Relaxed structures: P63/mmc Nb4AlC3(0001) on P21/c Pt5Se4(001)

11 cells of Nb4AlC3(0001) on 3 of Pt5Se4(001), with [5-4-10] along [1-10]; the film is strained by +1.9% and −3.8% in the plane and +0.9% along its normal. The learned potential PET-MAD placed the film on the substrate, for up to three pairs of terminations. DFT then relaxed up to 6 Å on each side of the interface, with the rest of the substrate held and the rest of the film rigid, and the same atoms of each slab alone.

The interface (11 Al, 33 C, 44 Nb, 45 Pt and 36 Se atoms), relaxed in r2SCAN+rVV10:
169
Lattice="4.6365 6.6025 0 -9.2729 6.6025 0 0 0 40.32" pbc="T T F"
Pt -3.874 4.37 6.917
Pt 0.763 4.37 6.917
Se -7.114 6.333 6.919
Se -2.478 6.333 6.919
Se 2.159 6.333 6.919
Pt -3.874 10.973 6.917
Se -0.639 2.389 7.014
Se -5.275 8.992 7.014
Se -0.639 8.992 7.014
Pt -2.272 3.248 8.636
Pt -5.467 5.492 8.599
Pt -0.831 5.492 8.599
Pt 3.806 5.492 8.599
Pt -8.5 7.694 8.564
Pt -3.863 7.694 8.564
Pt 0.773 7.694 8.564
Pt -6.908 9.85 8.636
Pt -2.272 9.85 8.636
Se -6.805 6.825 10.15
Se -2.169 6.825 10.15
Se 2.468 6.825 10.15
Se -4.024 4.181 10.15
Se 0.612 4.181 10.15
Se -4.024 10.784 10.15
Pt -0.752 2.177 10.475
Pt -5.389 8.779 10.475
Pt -0.752 8.779 10.475
Pt -3.074 5.485 12.161
Pt 1.563 5.485 12.161
Pt -3.074 12.088 12.161
Se 0.176 0.87 12.472
Se -1.693 3.504 12.538
Se -4.46 7.473 12.472
Se 0.176 7.473 12.472
Se -6.33 10.106 12.538
Se -1.693 10.106 12.538
Pt -6.177 6.58 14.034
Pt -1.541 6.58 14.034
Pt 3.096 6.58 14.034
Pt -3.096 2.211 14.079
Pt 1.541 2.211 14.079
Pt -4.636 4.396 14.056
Pt 0 4.396 14.056
Pt -3.096 8.814 14.079
Pt -4.636 10.998 14.056
Se -0.176 1.319 15.641
Se -2.943 5.288 15.574
Se 1.693 5.288 15.574
Se -4.813 7.922 15.641
Se -0.176 7.922 15.641
Se -2.943 11.89 15.574
Pt -1.563 3.307 15.951
Pt -6.199 9.909 15.951
Pt -1.563 9.909 15.951
Pt -8.545 6.559 17.628
Pt -3.89 6.634 17.641
Pt 0.787 6.594 17.605
Se -2.448 1.975 17.97
Se -5.264 4.637 18.008
Se -0.622 4.631 17.988
Se -7.133 8.532 18.005
Se -2.444 8.581 17.953
Se -5.242 11.138 17.979
Pt -0.769 1.062 19.532
Pt 0.729 3.333 19.533
Pt -3.828 3.399 19.523
Pt -6.994 5.465 19.498
Pt 2.37 5.451 19.464
Pt -2.296 5.568 19.476
Pt -0.691 7.723 19.475
Pt -3.83 9.878 19.513
Pt -5.432 7.671 19.571
Se 0.833 6.561 21.001
Se -2.056 2.688 21.231
Se -3.878 6.521 21.175
Se -4.103 12.804 21.155
Se -2.057 9.111 21.316
Pt -5.336 4.527 21.403
Pt -0.625 4.681 21.4
Se -7.077 8.856 21.378
Pt -5.482 10.771 21.387
Nb 0.803 3.622 23.547
Nb -8.088 7.226 23.545
Nb -2.657 7.795 23.544
Nb -3.066 10.827 23.503
Nb -1.793 1.818 23.642
Nb -2.207 4.806 23.582
Nb 3.312 5.449 23.624
Nb -5.147 6.03 23.623
Nb 0.346 6.596 23.588
Nb -5.568 9.039 23.62
Nb -0.096 9.608 23.589
C -1.045 3.428 24.736
C -4.03 4.622 24.749
C 1.484 5.232 24.742
C -6.969 5.831 24.726
C -1.493 6.423 24.727
C -1.913 9.434 24.715
C -0.609 0.45 24.777
C -4.428 7.647 24.772
C 1.041 8.226 24.765
C -7.366 8.84 24.775
C -4.85 10.654 24.775
Nb -0.771 8.033 26.05
Nb 0.093 2.046 26.059
Nb -2.888 3.236 26.078
Nb 2.599 3.861 26.078
Nb -5.834 4.443 26.06
Nb -0.353 5.034 26.054
Nb -3.31 6.229 26.078
Nb 2.174 6.842 26.09
Nb -6.246 7.446 26.076
Nb -3.708 9.239 26.051
Nb -4.122 12.25 26.066
C -1.738 1.856 27.419
C 0.789 3.659 27.417
C -2.161 4.853 27.417
C 3.325 5.458 27.423
C -5.117 6.049 27.418
C 0.363 6.657 27.412
C -8.06 7.259 27.419
C -2.584 7.858 27.411
C -5.531 9.057 27.416
C -0.063 9.654 27.411
C -3.005 10.854 27.414
Nb -0.604 0.467 28.749
Nb -1.026 3.468 28.749
Nb -3.976 4.669 28.749
Nb 1.503 5.269 28.749
Nb -6.927 5.869 28.749
Nb -1.447 6.469 28.749
Nb -4.398 7.67 28.749
Nb 1.082 8.27 28.749
Nb -7.348 8.87 28.749
Nb -1.869 9.47 28.749
Nb -4.819 10.671 28.749
C 0.111 2.081 30.058
C -2.84 3.281 30.058
C 2.639 3.882 30.058
C -5.79 4.482 30.058
C -0.311 5.082 30.058
C -3.261 6.283 30.058
C 2.218 6.883 30.058
C -6.212 7.483 30.058
C -0.732 8.083 30.058
C -3.683 9.284 30.058
C -4.104 12.285 30.058
Nb -1.702 1.891 31.249
Nb 0.827 3.692 31.249
Nb -2.123 4.893 31.249
Nb 3.356 5.493 31.249
Nb -5.074 6.093 31.249
Nb 0.406 6.693 31.249
Nb -8.024 7.293 31.249
Nb -2.545 7.894 31.249
Nb -5.495 9.094 31.249
Nb -0.016 9.694 31.249
Nb -2.966 10.895 31.249
Al -0.568 0.509 33.474
Al -0.989 3.51 33.474
Al -3.94 4.71 33.474
Al 1.54 5.311 33.474
Al -6.89 5.911 33.474
Al -1.411 6.511 33.474
Al -4.361 7.711 33.474
Al 1.118 8.312 33.474
Al -7.312 8.912 33.474
Al -1.832 9.512 33.474
Al -4.783 10.713 33.474

The strained slab of P63/mmc Nb4AlC3(0001) alone (11 Al, 33 C and 44 Nb atoms), relaxed in r2SCAN+rVV10:
88
Lattice="4.6365 6.6025 0 -9.2729 6.6025 0 0 0 23.04" pbc="T T F"
Nb -1.752 1.843 6.597
Nb 0.776 3.643 6.597
Nb -2.174 4.844 6.597
Nb 3.305 5.444 6.597
Nb -5.124 6.044 6.597
Nb 0.355 6.644 6.597
Nb -8.075 7.245 6.597
Nb -2.595 7.845 6.597
Nb -5.546 9.045 6.597
Nb -0.066 9.646 6.597
Nb -3.017 10.846 6.597
C -0.615 0.454 7.734
C -1.036 3.455 7.734
C -3.986 4.655 7.734
C 1.493 5.255 7.734
C -6.937 5.856 7.734
C -1.458 6.456 7.734
C -4.408 7.656 7.734
C 1.071 8.257 7.734
C -7.358 8.857 7.734
C -1.879 9.457 7.734
C -4.829 10.658 7.734
Nb 0.101 2.063 9.062
Nb -2.85 3.263 9.062
Nb 2.63 3.863 9.062
Nb -5.8 4.463 9.062
Nb -0.321 5.064 9.062
Nb -3.271 6.264 9.062
Nb 2.208 6.864 9.062
Nb -6.222 7.465 9.062
Nb -0.742 8.065 9.062
Nb -3.693 9.265 9.062
Nb -4.114 12.267 9.062
C -1.716 1.876 10.413
C 0.813 3.677 10.413
C -2.137 4.877 10.413
C 3.342 5.478 10.413
C -5.088 6.078 10.413
C 0.392 6.678 10.413
C -8.038 7.278 10.413
C -2.559 7.878 10.413
C -5.509 9.079 10.413
C -0.03 9.679 10.413
C -2.98 10.88 10.413
Nb -0.579 0.486 11.743
Nb -1.001 3.487 11.743
Nb -3.951 4.687 11.743
Nb 1.528 5.288 11.743
Nb -6.902 5.888 11.743
Nb -1.422 6.488 11.743
Nb -4.373 7.689 11.743
Nb 1.107 8.289 11.743
Nb -7.323 8.889 11.743
Nb -1.844 9.489 11.743
Nb -4.794 10.69 11.743
C 0.136 2.1 13.053
C -2.815 3.3 13.053
C 2.665 3.9 13.053
C -5.765 4.501 13.053
C -0.286 5.101 13.053
C -3.236 6.301 13.053
C 2.243 6.902 13.053
C -6.187 7.502 13.053
C -0.707 8.102 13.053
C -3.658 9.303 13.053
C -4.079 12.304 13.053
Nb -1.677 1.91 14.243
Nb 0.852 3.711 14.243
Nb -2.098 4.911 14.243
Nb 3.381 5.511 14.243
Nb -5.049 6.112 14.243
Nb 0.431 6.712 14.243
Nb -7.999 7.312 14.243
Nb -2.52 7.912 14.243
Nb -5.47 9.113 14.243
Nb 0.009 9.713 14.243
Nb -2.941 10.914 14.243
Al -0.542 0.527 16.469
Al -0.964 3.529 16.469
Al -3.914 4.729 16.469
Al 1.565 5.329 16.469
Al -6.865 5.929 16.469
Al -1.385 6.53 16.469
Al -4.336 7.73 16.469
Al 1.143 8.33 16.469
Al -7.286 8.931 16.469
Al -1.807 9.531 16.469
Al -4.757 10.731 16.469

The interface (11 Al, 33 C, 44 Nb, 45 Pt and 36 Se atoms), relaxed in r2SCAN+rVV10:
169
Lattice="4.6365 6.6025 0 -9.2729 6.6025 0 0 0 40.32" pbc="T T F"
Pt -3.874 4.37 7.018
Pt 0.763 4.37 7.018
Se -7.114 6.333 7.02
Se -2.478 6.333 7.02
Se 2.159 6.333 7.02
Pt -3.874 10.973 7.018
Se -0.639 2.389 7.116
Se -5.275 8.992 7.116
Se -0.639 8.992 7.116
Pt -2.272 3.248 8.737
Pt -5.467 5.492 8.7
Pt -0.831 5.492 8.7
Pt 3.806 5.492 8.7
Pt -8.5 7.694 8.665
Pt -3.863 7.694 8.665
Pt 0.773 7.694 8.665
Pt -6.908 9.85 8.737
Pt -2.272 9.85 8.737
Se -4.024 4.181 10.252
Se 0.612 4.181 10.252
Se -6.805 6.825 10.251
Se -2.169 6.825 10.251
Se 2.468 6.825 10.251
Se -4.024 10.784 10.252
Pt -0.752 2.177 10.576
Pt -5.389 8.779 10.576
Pt -0.752 8.779 10.576
Pt -3.074 5.485 12.263
Pt 1.563 5.485 12.263
Pt -3.074 12.088 12.263
Se 0.176 0.87 12.573
Se -1.693 3.504 12.64
Se -4.46 7.473 12.573
Se 0.176 7.473 12.573
Se -6.33 10.106 12.64
Se -1.693 10.106 12.64
Pt -6.177 6.58 14.135
Pt -1.541 6.58 14.135
Pt 3.096 6.58 14.135
Pt -3.096 2.211 14.18
Pt 1.541 2.211 14.18
Pt -4.636 4.396 14.158
Pt 0 4.396 14.158
Pt -3.096 8.814 14.18
Pt -4.636 10.998 14.158
Se -0.176 1.319 15.742
Se -2.943 5.288 15.676
Se 1.693 5.288 15.676
Se -4.813 7.922 15.742
Se -0.176 7.922 15.742
Se -2.943 11.89 15.676
Pt -1.563 3.307 16.053
Pt -6.199 9.909 16.053
Pt -1.563 9.909 16.053
Pt -8.532 6.624 17.739
Pt -3.933 6.56 17.742
Pt 0.769 6.655 17.755
Se -2.512 8.541 18.006
Se -7.172 8.645 18.05
Se -2.497 2.072 18.107
Se -5.293 4.563 18.147
Se -0.648 4.681 18.135
Se -5.247 11.221 18.081
Pt -0.714 1.188 19.627
Pt -6.97 5.516 19.628
Pt 2.41 5.568 19.603
Pt -5.469 7.701 19.593
Pt -0.794 7.731 19.586
Pt -3.865 9.937 19.596
Pt 0.786 3.486 19.7
Pt -2.347 5.541 19.662
Pt -3.905 3.392 19.798
Se 0.784 6.643 21.092
Se -4.104 6.425 21.166
Se -8.581 6.477 21.181
Se -1.953 2.63 21.319
Se -2.223 8.994 21.278
Se -6.804 9.124 21.298
Pt -5.262 11.042 21.574
Pt -5.559 4.449 21.72
Pt -0.622 4.703 21.678
Al -3.214 10.95 23.421
Al 0.208 6.576 23.547
Al -1.85 1.882 23.639
Al 0.686 3.657 23.559
Al -2.169 4.951 23.607
Al 3.243 5.511 23.627
Al -5.177 6.126 23.571
Al -8.068 7.299 23.582
Al -2.643 7.92 23.56
Al -5.609 9.342 23.57
Al 0.002 9.745 23.585
Nb -6.312 7.495 25.747
Nb -0.836 8.079 25.738
Nb -3.781 9.296 25.747
Nb 0.003 2.075 25.756
Nb -2.938 3.289 25.779
Nb 2.518 3.886 25.803
Nb -5.906 4.477 25.779
Nb -0.413 5.082 25.835
Nb -3.371 6.282 25.76
Nb 2.096 6.871 25.761
Nb -4.205 12.286 25.783
C -1.129 3.461 26.998
C -4.091 4.676 26.978
C 1.401 5.277 27.003
C -7.023 5.881 26.97
C -1.556 6.479 26.986
C 3.92 7.071 26.978
C -4.5 7.681 26.967
C 0.973 8.273 26.977
C -7.459 8.866 26.983
C -1.973 9.47 26.973
C -4.922 10.673 26.986
Nb -1.841 1.864 28.278
Nb 0.686 3.66 28.293
Nb -2.272 4.869 28.29
Nb 3.214 5.47 28.286
Nb -5.216 6.069 28.275
Nb 0.265 6.671 28.291
Nb -8.161 7.265 28.277
Nb -2.683 7.869 28.27
Nb -5.632 9.067 28.28
Nb -0.159 9.668 28.276
Nb -3.106 10.869 28.282
C -0.03 2.052 29.626
C -2.98 3.253 29.626
C 2.499 3.853 29.626
C -5.931 4.453 29.626
C -0.451 5.053 29.626
C -3.402 6.254 29.626
C 2.078 6.854 29.626
C -6.352 7.454 29.626
C -0.873 8.054 29.626
C -3.823 9.255 29.626
C -4.245 12.256 29.626
Nb -1.174 3.435 30.933
Nb -4.124 4.635 30.933
Nb 1.355 5.235 30.933
Nb -7.075 5.836 30.933
Nb -1.595 6.436 30.933
Nb 3.884 7.036 30.933
Nb -4.546 7.636 30.933
Nb 0.934 8.236 30.933
Nb -7.496 8.837 30.933
Nb -2.017 9.437 30.933
Nb -4.967 10.637 30.933
C -1.881 1.829 32.317
C 0.648 3.63 32.317
C -2.302 4.83 32.317
C 3.177 5.431 32.317
C -5.253 6.031 32.317
C 0.227 6.631 32.317
C -8.203 7.231 32.317
C -2.724 7.831 32.317
C -5.674 9.032 32.317
C -0.195 9.632 32.317
C -3.145 10.833 32.317
Nb -0.069 2.016 33.437
Nb -3.019 3.217 33.437
Nb 2.46 3.817 33.437
Nb -5.97 4.417 33.437
Nb -0.49 5.017 33.437
Nb -3.441 6.218 33.437
Nb 2.039 6.818 33.437
Nb -6.391 7.418 33.437
Nb -0.912 8.018 33.437
Nb -3.862 9.219 33.437
Nb -4.284 12.22 33.437

The strained slab of P63/mmc Nb4AlC3(0001) alone (11 Al, 33 C and 44 Nb atoms), relaxed in r2SCAN+rVV10:
88
Lattice="4.6365 6.6025 0 -9.2729 6.6025 0 0 0 23.04" pbc="T T F"
Al -1.813 1.898 6.54
Al 0.717 3.698 6.539
Al -2.237 4.899 6.539
Al 3.244 5.499 6.539
Al -5.184 6.099 6.539
Al 0.295 6.699 6.539
Al -8.136 7.3 6.539
Al -2.657 7.9 6.539
Al -5.607 9.101 6.539
Al -0.127 9.702 6.539
Al -3.078 10.902 6.539
Nb -0.001 2.073 8.799
Nb -2.951 3.274 8.799
Nb 2.528 3.874 8.799
Nb -5.902 4.474 8.798
Nb -0.422 5.074 8.798
Nb -3.373 6.275 8.799
Nb 2.107 6.875 8.799
Nb -6.323 7.475 8.798
Nb -0.844 8.076 8.798
Nb -3.794 9.276 8.799
Nb -4.216 12.277 8.798
C -1.135 3.465 10.006
C -4.085 4.665 10.007
C 1.394 5.265 10.007
C -7.036 5.866 10.006
C -1.556 6.466 10.006
C 3.923 7.066 10.007
C -4.507 7.666 10.007
C 0.972 8.266 10.007
C -7.457 8.867 10.007
C -1.978 9.467 10.006
C -4.928 10.668 10.007
Nb -1.847 1.856 11.311
Nb 0.682 3.657 11.311
Nb -2.269 4.857 11.311
Nb 3.211 5.458 11.311
Nb -5.219 6.058 11.311
Nb 0.26 6.658 11.311
Nb -8.17 7.258 11.311
Nb -2.69 7.859 11.311
Nb -5.641 9.059 11.311
Nb -0.161 9.659 11.311
Nb -3.112 10.86 11.311
C -0.033 2.045 12.655
C -2.984 3.246 12.655
C 2.496 3.846 12.655
C -5.934 4.446 12.655
C -0.455 5.046 12.655
C -3.405 6.247 12.655
C 2.074 6.847 12.655
C -6.355 7.447 12.655
C -0.876 8.048 12.655
C -3.827 9.248 12.655
C -4.248 12.249 12.655
Nb -1.177 3.428 13.961
Nb -4.128 4.628 13.961
Nb 1.352 5.229 13.961
Nb -7.078 5.829 13.961
Nb -1.599 6.429 13.961
Nb 3.881 7.029 13.961
Nb -4.549 7.63 13.961
Nb 0.93 8.23 13.961
Nb -7.5 8.83 13.961
Nb -2.02 9.43 13.961
Nb -4.971 10.631 13.961
C -1.884 1.823 15.346
C 0.645 3.623 15.346
C -2.305 4.824 15.346
C 3.174 5.424 15.346
C -5.256 6.024 15.346
C 0.223 6.624 15.346
C -8.206 7.225 15.346
C -2.727 7.825 15.346
C -5.677 9.025 15.346
C -0.198 9.626 15.346
C -3.148 10.826 15.346
Nb -0.072 2.009 16.466
Nb -3.023 3.21 16.466
Nb 2.457 3.81 16.466
Nb -5.973 4.41 16.466
Nb -0.494 5.011 16.466
Nb -3.444 6.211 16.466
Nb 2.035 6.811 16.466
Nb -6.395 7.412 16.466
Nb -0.915 8.012 16.466
Nb -3.866 9.212 16.466
Nb -4.287 12.213 16.466
